Relaxed point defects in Ba2Nb5O9 (P4/mmm)

Each is one defect in a periodic cell, named by the atoms that it adds and removes. Nearby atoms may have rearranged, and its site needn't be the most stable one. Unless it was free, the lattice is the bulk crystal's, which may come from another functional.

One interstitial Si atom (Ba10Nb25O45Si, net moment 1 μB), relaxed in r2SCAN with the lattice free:
81
Lattice="8.412 -4.1683 -0.0384 4.2682 8.4609 -0.0856 -0.0957 -0.0783 12.3764" pbc="T T T"
Nb 6.32 6.274 -0.058
Nb 6.19 -2.079 -0.004
O 4.474 2.115 -0.009
O 2.261 4.452 0.017
O 8.293 -2.36 0.201
O 1.827 -0.072 0.25
Si 1.455 1.494 0.539
O 6.447 2.156 1.894
O 10.531 2.231 1.88
O 6.349 6.238 1.903
O 6.18 -2.052 1.962
O 1.87 1.925 2.05
Ba 8.423 4.246 2.036
Ba 4.193 0.019 2.066
Ba 8.405 0.029 2.051
Ba 4.256 4.24 2.114
Ba 12.475 4.105 2.208
O 10.491 0.009 3.948
O 8.357 -2.1 4.013
O 2.059 -0.043 4.024
O 6.288 0.009 3.991
O 4.179 2.099 3.961
O 8.406 2.113 3.982
O 6.322 4.214 3.973
O 10.49 4.241 3.972
O 4.207 6.277 3.984
O 8.43 6.348 3.952
Nb 6.254 -2.087 4.146
Nb 6.313 2.113 4.099
Nb 10.492 2.118 4.093
Nb 6.344 6.315 4.091
Nb 2.047 2.06 4.188
Nb 4.183 -2.114 6.149
Nb 8.372 -2.093 6.114
O -0.043 -0.036 6.144
Nb 2.076 -0.026 6.122
O 4.19 -0.007 6.118
Nb 6.293 0.01 6.113
O 8.398 0.021 6.102
Nb 10.508 0.045 6.072
Nb 4.215 2.105 6.085
Nb 8.411 2.128 6.097
O 4.214 4.215 6.105
Nb 6.326 4.225 6.081
O 8.427 4.237 6.08
Nb 10.528 4.248 6.074
Nb 4.218 6.32 6.084
Nb 2.101 2.085 8.02
Nb 6.366 6.381 8.036
Nb 6.293 -2.112 8.127
Nb 6.304 2.112 8.085
Nb 10.514 2.147 8.061
O 8.401 -2.083 8.225
O 2.099 -0.007 8.217
O 6.3 0.006 8.236
O 4.21 2.119 8.204
O 8.416 2.122 8.216
O 2.117 4.204 8.232
O 6.369 4.244 8.186
O 10.539 4.252 8.192
O 4.236 6.381 8.184
O 4.189 -2.098 8.271
Ba 4.452 4.475 9.905
Ba 8.333 0.062 10.097
O 2.093 1.884 10.099
Ba 8.425 4.235 10.136
Ba 4.237 -0.084 10.154
Ba -0.054 -0.026 10.21
O 6.337 2.068 10.297
O 10.513 2.177 10.277
O 6.301 6.397 10.309
O 6.271 -2.118 10.379
Nb 2.755 2.763 11.594
O 8.433 2.121 12.24
O 6.337 4.175 12.24
O 4.054 -2.085 12.344
O 6.349 -0.036 12.313
Nb 6.416 2.051 12.288
Nb 10.48 2.247 12.257
O 10.361 4.272 12.263
O 4.178 6.271 12.289
